Relaxed structures: Fm-3m ThO2(110) on Immm LiC(011)

3 cells of ThO2(110) on 5 of LiC(011), with [1-10] along [11-1]; the film is strained by +1.5% and −4.4% in the plane and +1.1% along its normal. The learned potential PET-MAD placed the film on the substrate, for up to three pairs of terminations. DFT then relaxed up to 6 Å on each side of the interface, with the rest of the substrate held and the rest of the film rigid, and the same atoms of each slab alone.

The interface (60 C, 60 Li, 60 O and 30 Th atoms), relaxed in r2SCAN+rVV10:
210
Lattice="1.7909 3.5901 0 -14.3271 7.1802 0 0 0 53.76" pbc="T T F"
Li -0.001 1.251 7.155
Li -8.955 4.841 7.155
Li -5.373 4.841 7.155
Li -1.791 4.841 7.155
Li -10.746 8.431 7.155
C -3.583 3.341 7.535
C -0.001 3.341 7.535
C -12.538 6.932 7.535
C -8.956 6.932 7.535
C -5.374 6.931 7.535
C -7.163 4.223 8.418
C -3.581 4.223 8.418
C 0.001 4.223 8.418
C -12.535 7.813 8.418
C -8.954 7.813 8.418
Li -5.369 2.765 8.897
Li -1.788 2.765 8.897
Li -10.742 6.355 8.897
Li -7.16 6.355 8.897
Li -12.533 9.945 8.897
Li -7.165 4.46 10.609
Li -3.583 4.46 10.609
Li -0.002 4.46 10.609
Li -12.538 8.05 10.609
Li -8.956 8.05 10.609
C -5.376 3.019 11.088
C -1.795 3.019 11.088
C -10.749 6.609 11.088
C -7.167 6.609 11.088
C -12.54 10.199 11.088
C 0 0.268 12.012
C -5.373 3.858 12.012
C -1.791 3.858 12.012
C -10.745 7.448 12.012
C -7.164 7.448 12.012
Li -3.582 2.406 12.479
Li 0 2.406 12.479
Li -8.954 5.997 12.479
Li -5.373 5.997 12.479
Li -10.745 9.587 12.479
Li 0 0.515 14.187
Li -5.373 4.105 14.187
Li -1.791 4.105 14.187
Li -10.745 7.695 14.187
Li -7.164 7.695 14.187
C -3.582 2.654 14.654
C 0 2.654 14.654
C -8.954 6.244 14.654
C -5.373 6.244 14.654
C -10.745 9.834 14.654
C -3.582 3.493 15.583
C 0 3.493 15.583
C -12.536 7.083 15.583
C -8.954 7.083 15.583
C -5.373 7.083 15.583
Li -1.791 2.041 16.05
Li -10.745 5.632 16.05
Li -7.164 5.631 16.05
Li -3.582 5.631 16.05
Li -12.536 9.222 16.05
Li -7.164 3.74 17.759
Li -3.582 3.74 17.759
Li 0 3.74 17.759
Li -12.536 7.33 17.759
Li -8.954 7.33 17.759
C -1.791 2.288 18.226
C -10.745 5.878 18.226
C -7.164 5.878 18.226
C -3.582 5.878 18.226
C -12.536 9.469 18.226
C -5.373 3.127 19.155
C -1.791 3.127 19.155
C -10.745 6.718 19.155
C -7.164 6.717 19.155
C -12.536 10.308 19.155
Li 0 1.676 19.622
Li -8.954 5.266 19.622
Li -5.373 5.266 19.622
Li -1.791 5.266 19.622
Li -10.745 8.856 19.622
Li -5.373 3.374 21.33
Li -1.791 3.374 21.33
Li -10.745 6.965 21.33
Li -7.164 6.965 21.33
Li -12.536 10.555 21.33
C -3.582 1.923 21.797
C 0 1.923 21.797
C -8.954 5.513 21.797
C -5.373 5.513 21.797
C -10.745 9.104 21.797
C -0.024 2.762 22.724
C -5.346 6.348 22.726
C -12.546 6.351 22.72
C -8.963 6.399 22.682
C -3.588 2.69 22.784
Li -7.137 4.887 23.154
Li -12.572 8.454 23.158
Li -8.943 8.588 23.152
Li -1.803 1.326 23.268
Li -3.574 4.801 23.293
Li -9.162 6.679 24.822
Li -0.163 2.834 24.895
Li -12.544 6.48 24.883
Li -5.233 6.518 24.908
Li -3.655 2.791 25.086
C -7.156 5.235 25.261
C -12.592 8.63 25.278
C -3.673 5.008 25.445
C -8.953 8.898 25.423
C -1.799 1.443 25.561
Li -8.912 4.488 25.904
C -7.155 6.079 26.181
C -12.504 9.495 26.171
C -0.627 4.434 26.475
C -3.798 5.727 26.461
C -9.343 8.32 26.464
Li 0.088 0.777 26.563
Li -5.72 4.215 27.404
Li -1.135 2.446 27.51
Li -10.516 6.719 27.519
O 0.128 1.268 28.542
O -4.57 3.748 28.846
O -7.075 4.764 28.795
Th -2.541 4.987 28.774
O -9.39 5.967 28.835
Th -7.357 7.147 28.85
O -11.844 7.224 28.8
Th -12.089 9.561 28.828
O -2.279 2.623 28.881
Th -1.068 1.898 30.689
O 1.059 3.052 30.67
Th -5.818 4.252 30.722
O -1.315 4.308 30.749
O -3.709 5.489 30.748
Th -10.609 6.596 30.747
O -6.158 6.616 30.747
O -8.529 7.792 30.76
O -10.913 8.997 30.762
O 0.143 1.256 32.717
O -2.222 2.477 32.728
Th -2.531 4.867 32.742
O -4.615 3.666 32.751
O -7.035 4.837 32.756
O -9.419 6.024 32.75
O -11.811 7.232 32.75
Th -7.32 7.222 32.764
Th -12.103 9.632 32.751
Th -1.052 1.855 34.731
O 1.036 3.053 34.73
Th -5.828 4.248 34.731
O -1.348 4.248 34.733
O -3.74 5.446 34.73
Th -10.604 6.642 34.731
O -6.124 6.641 34.733
O -8.516 7.84 34.73
O -10.9 9.035 34.733
O 0.144 1.256 36.731
O -2.247 2.454 36.728
O -4.632 3.65 36.731
O -7.023 4.848 36.728
Th -2.545 4.847 36.729
O -9.407 6.043 36.731
O -11.799 7.241 36.728
Th -7.32 7.24 36.729
Th -12.096 9.634 36.729
Th -1.052 1.855 38.727
O 1.036 3.053 38.726
Th -5.828 4.248 38.727
O -1.348 4.248 38.729
O -3.74 5.446 38.726
Th -10.604 6.642 38.727
O -6.124 6.641 38.729
O -8.516 7.84 38.726
O -10.9 9.035 38.729
O 0.144 1.256 40.727
O -2.247 2.454 40.724
O -4.632 3.65 40.727
O -7.023 4.848 40.724
Th -2.545 4.847 40.725
O -9.407 6.043 40.727
O -11.799 7.241 40.724
Th -7.32 7.24 40.725
Th -12.096 9.634 40.725
Th -1.051 1.856 42.699
O 1.037 3.052 42.712
Th -5.827 4.249 42.699
O -1.345 4.245 42.709
O -3.739 5.446 42.712
Th -10.603 6.643 42.699
O -6.121 6.638 42.709
O -8.515 7.839 42.712
O -10.897 9.031 42.709
O 0.124 1.265 44.718
O -2.228 2.445 44.72
O -4.651 3.659 44.718
O -7.004 4.839 44.72
O -9.427 6.052 44.718
O -11.78 7.232 44.72
Th -2.543 4.846 44.814
Th -7.319 7.239 44.814
Th -12.095 9.632 44.814
Th -1.052 1.853 46.542
Th -5.827 4.246 46.542
Th -10.603 6.64 46.542
O 0.98 3.083 46.618
O -1.293 4.22 46.62
O -3.796 5.476 46.618
O -6.069 6.613 46.62
O -8.572 7.869 46.618
O -10.844 9.006 46.62

The strained slab of Fm-3m ThO2(110) alone (60 O and 30 Th atoms), relaxed in r2SCAN+rVV10:
90
Lattice="1.7909 3.5901 0 -14.3271 7.1802 0 0 0 32" pbc="T T F"
O 0.181 1.228 7.093
O -2.312 2.478 7.093
O -4.595 3.622 7.093
O -7.088 4.872 7.093
O -9.37 6.015 7.093
O -11.863 7.265 7.093
Th -2.558 4.845 7.173
Th -7.333 7.238 7.173
Th -12.109 9.631 7.173
Th -1.065 1.853 8.943
Th -5.841 4.247 8.943
Th -10.617 6.64 8.943
O 1.036 3.044 9.009
O -1.376 4.252 9.009
O -3.74 5.438 9.009
O -6.152 6.645 9.009
O -8.515 7.831 9.009
O -10.927 9.039 9.009
O 0.131 1.253 11.015
O -2.262 2.454 11.016
O -4.645 3.646 11.015
O -7.037 4.847 11.016
Th -2.558 4.845 11.039
O -9.421 6.04 11.015
O -11.813 7.24 11.016
Th -7.334 7.239 11.039
Th -12.109 9.632 11.039
Th -1.066 1.853 13.003
O 1.022 3.051 13.002
Th -5.842 4.247 13.003
O -1.362 4.246 13.005
O -3.754 5.444 13.002
Th -10.618 6.64 13.003
O -6.138 6.64 13.005
O -8.53 7.838 13.002
O -10.914 9.033 13.005
O 0.13 1.254 15.003
O -2.262 2.453 15
O -4.646 3.648 15.003
O -7.037 4.846 15
Th -2.559 4.845 15.001
O -9.421 6.041 15.003
O -11.813 7.239 15
Th -7.334 7.238 15.001
Th -12.11 9.632 15.001
Th -1.066 1.853 16.999
O 1.022 3.051 16.998
Th -5.842 4.247 16.999
O -1.362 4.246 17.001
O -3.754 5.444 16.998
Th -10.618 6.64 16.999
O -6.138 6.64 17.001
O -8.53 7.838 16.998
O -10.914 9.033 17.001
O 0.13 1.254 18.999
O -2.262 2.453 18.996
O -4.646 3.648 18.999
O -7.037 4.846 18.996
Th -2.559 4.845 18.997
O -9.421 6.041 18.999
O -11.813 7.239 18.996
Th -7.334 7.238 18.997
Th -12.11 9.632 18.997
Th -1.065 1.854 20.971
O 1.023 3.05 20.984
Th -5.841 4.247 20.971
O -1.359 4.243 20.981
O -3.753 5.444 20.984
Th -10.617 6.641 20.971
O -6.135 6.636 20.981
O -8.529 7.837 20.984
O -10.911 9.029 20.981
O 0.11 1.263 22.99
O -2.242 2.443 22.992
O -4.666 3.657 22.99
O -7.018 4.837 22.992
O -9.441 6.05 22.99
O -11.794 7.23 22.992
Th -2.557 4.844 23.085
Th -7.333 7.237 23.085
Th -12.109 9.63 23.085
Th -1.066 1.851 24.814
Th -5.841 4.244 24.814
Th -10.617 6.638 24.814
O 0.966 3.081 24.89
O -1.307 4.218 24.892
O -3.81 5.474 24.89
O -6.083 6.611 24.892
O -8.586 7.867 24.89
O -10.859 9.005 24.892
